Relaxed structures: Fm-3m HfO2(111) on P-3m1 Pd3P2S8(0001)

4 cells of HfO2(111) on 1 of Pd3P2S8(0001), with [1-10] along [11-20]; the film is strained by −3.7% and −3.7% in the plane and +4.8% along its normal. The learned potential PET-MAD placed the film on the substrate, for up to three pairs of terminations. DFT then relaxed up to 6 Å on each side of the interface, with the rest of the substrate held and the rest of the film rigid, and the same atoms of each slab alone.

The interface (28 Hf, 56 O, 6 P, 9 Pd and 24 S atoms), relaxed in r2SCAN+rVV10:
123
Lattice="6.8632 0 0 -3.4316 5.9437 0 0 0 60.48" pbc="T T F"
S 3.428 1.979 7.224
P 3.432 1.985 9.121
S 1.843 1.07 10.189
S 5.018 1.069 10.192
S 3.434 3.817 10.189
Pd 3.429 0 11.545
Pd -1.714 2.975 11.547
Pd 1.711 2.977 11.543
S 0.001 2.13 12.896
S -1.588 4.881 12.9
S 1.585 4.881 12.896
P 0 3.963 13.959
S 3.432 1.981 14.483
S 0 3.963 15.865
P 3.432 1.981 16.389
S 1.845 1.066 17.443
S 5.018 1.066 17.443
S 3.432 3.813 17.443
Pd 3.432 0 18.804
Pd -1.716 2.972 18.804
Pd 1.716 2.972 18.804
S 0 2.131 20.166
S -1.586 4.878 20.166
S 1.586 4.878 20.166
P 0 3.963 21.22
S 3.432 1.981 21.744
S 0 3.963 23.126
P 3.432 1.981 23.649
S 1.843 1.064 24.708
S 5.021 1.062 24.705
S 3.431 3.815 24.708
Pd -1.713 2.972 26.063
Pd 1.713 2.972 26.067
Pd 0.001 5.939 26.064
S -0.001 2.132 27.428
S -1.586 4.876 27.42
S 1.582 4.876 27.43
P -0.007 3.963 28.502
S -0.047 3.983 30.398
O 1.147 1.299 33.279
O 4.572 1.3 33.279
O -0.574 4.27 33.296
O 2.86 4.266 33.28
Hf 2.859 0.31 34.147
Hf 6.291 0.307 34.141
Hf 1.147 3.277 34.147
Hf 4.573 3.278 34.147
O -0.571 2.284 34.937
O 2.859 2.288 34.942
O -2.292 5.263 34.938
O 1.148 5.262 34.936
O 2.86 0.305 36.364
O 6.291 0.307 36.368
O 1.143 3.28 36.364
O 4.577 3.279 36.363
Hf -0.572 2.288 37.164
Hf 2.86 2.288 37.168
Hf -2.288 5.26 37.164
Hf 1.144 5.26 37.165
O 1.145 1.298 37.961
O 4.574 1.298 37.962
O -0.572 4.269 37.963
O 2.86 4.268 37.962
O -0.572 2.288 39.439
O 2.86 2.288 39.439
O -2.287 5.26 39.439
O 1.144 5.26 39.439
Hf 1.144 1.297 40.23
Hf 4.576 1.297 40.23
Hf -0.572 4.269 40.23
Hf 2.86 4.269 40.23
O 2.86 0.307 41.02
O 6.291 0.307 41.02
O 1.144 3.279 41.02
O 4.576 3.279 41.02
O 1.144 1.297 42.487
O 4.576 1.297 42.487
O -0.572 4.269 42.487
O 2.86 4.269 42.487
Hf 2.86 0.307 43.278
Hf 6.292 0.307 43.278
Hf 1.144 3.278 43.278
Hf 4.576 3.278 43.278
O -0.572 2.288 44.068
O 2.86 2.288 44.068
O -2.288 5.26 44.068
O 1.144 5.26 44.068
O 2.86 0.307 45.535
O 6.292 0.307 45.535
O 1.144 3.278 45.535
O 4.576 3.278 45.535
Hf -0.572 2.288 46.326
Hf 2.86 2.288 46.326
Hf -2.288 5.26 46.326
Hf 1.144 5.26 46.326
O 1.144 1.297 47.116
O 4.575 1.297 47.116
O -0.572 4.269 47.116
O 2.86 4.269 47.116
O -0.57 2.288 48.592
O 2.861 2.288 48.592
O -2.286 5.26 48.592
O 1.145 5.26 48.592
Hf 1.142 1.296 49.384
Hf 4.574 1.296 49.384
Hf -0.574 4.268 49.384
Hf 2.858 4.268 49.384
O 2.861 0.307 50.183
O 6.293 0.307 50.183
O 1.145 3.278 50.183
O 4.577 3.278 50.183
O 1.146 1.295 51.605
O 4.578 1.295 51.605
O -0.57 4.267 51.605
O 2.862 4.267 51.605
Hf 2.859 0.302 52.397
Hf 6.291 0.302 52.397
Hf 1.144 3.274 52.397
Hf 4.575 3.274 52.397
O -0.569 2.288 53.265
O 2.863 2.288 53.265
O -2.284 5.259 53.265
O 1.147 5.259 53.265

The strained slab of Fm-3m HfO2(111) alone (28 Hf and 56 O atoms), relaxed in r2SCAN+rVV10:
84
Lattice="6.8632 0 0 -3.4316 5.9437 0 0 0 33.6" pbc="T T F"
O 1.146 1.294 6.806
O 4.579 1.294 6.806
O -0.569 4.269 6.804
O 2.863 4.269 6.805
Hf 2.862 0.304 7.669
Hf 6.293 0.304 7.668
Hf 1.146 3.277 7.669
Hf 4.577 3.277 7.669
O -0.569 2.288 8.462
O 2.862 2.288 8.461
O -2.285 5.257 8.464
O 1.146 5.256 8.463
O 2.862 0.307 9.888
O 6.293 0.307 9.888
O 1.147 3.276 9.89
O 4.577 3.276 9.89
Hf -0.57 2.287 10.688
Hf 2.862 2.286 10.689
Hf -2.286 5.258 10.688
Hf 1.146 5.259 10.688
O 1.146 1.295 11.486
O 4.578 1.295 11.486
O -0.57 4.269 11.484
O 2.862 4.269 11.485
O -0.57 2.287 12.961
O 2.862 2.287 12.961
O -2.286 5.259 12.961
O 1.146 5.259 12.961
Hf 1.146 1.296 13.752
Hf 4.577 1.296 13.752
Hf -0.57 4.268 13.752
Hf 2.862 4.268 13.752
O 2.861 0.306 14.542
O 6.293 0.306 14.542
O 1.146 3.278 14.542
O 4.577 3.278 14.542
O 1.146 1.297 16.009
O 4.577 1.297 16.009
O -0.57 4.269 16.009
O 2.862 4.269 16.009
Hf 2.862 0.306 16.8
Hf 6.293 0.306 16.8
Hf 1.146 3.278 16.8
Hf 4.577 3.278 16.8
O -0.57 2.287 17.59
O 2.861 2.287 17.59
O -2.286 5.259 17.59
O 1.146 5.259 17.59
O 2.862 0.306 19.057
O 6.293 0.306 19.057
O 1.146 3.278 19.057
O 4.578 3.278 19.057
Hf -0.57 2.287 19.848
Hf 2.862 2.287 19.848
Hf -2.286 5.259 19.848
Hf 1.146 5.259 19.848
O 1.146 1.297 20.638
O 4.577 1.297 20.638
O -0.57 4.269 20.638
O 2.861 4.269 20.638
O -0.569 2.287 22.114
O 2.863 2.287 22.114
O -2.285 5.259 22.114
O 1.147 5.259 22.114
Hf 1.144 1.296 22.907
Hf 4.575 1.296 22.907
Hf -0.572 4.268 22.907
Hf 2.859 4.268 22.907
O 2.863 0.306 23.705
O 6.294 0.306 23.705
O 1.147 3.278 23.705
O 4.578 3.278 23.705
O 1.148 1.295 25.128
O 4.58 1.295 25.128
O -0.568 4.266 25.128
O 2.864 4.266 25.128
Hf 2.861 0.302 25.919
Hf 6.293 0.302 25.919
Hf 1.145 3.274 25.919
Hf 4.577 3.274 25.919
O -0.567 2.287 26.788
O 2.865 2.287 26.788
O -2.283 5.259 26.788
O 1.149 5.259 26.788
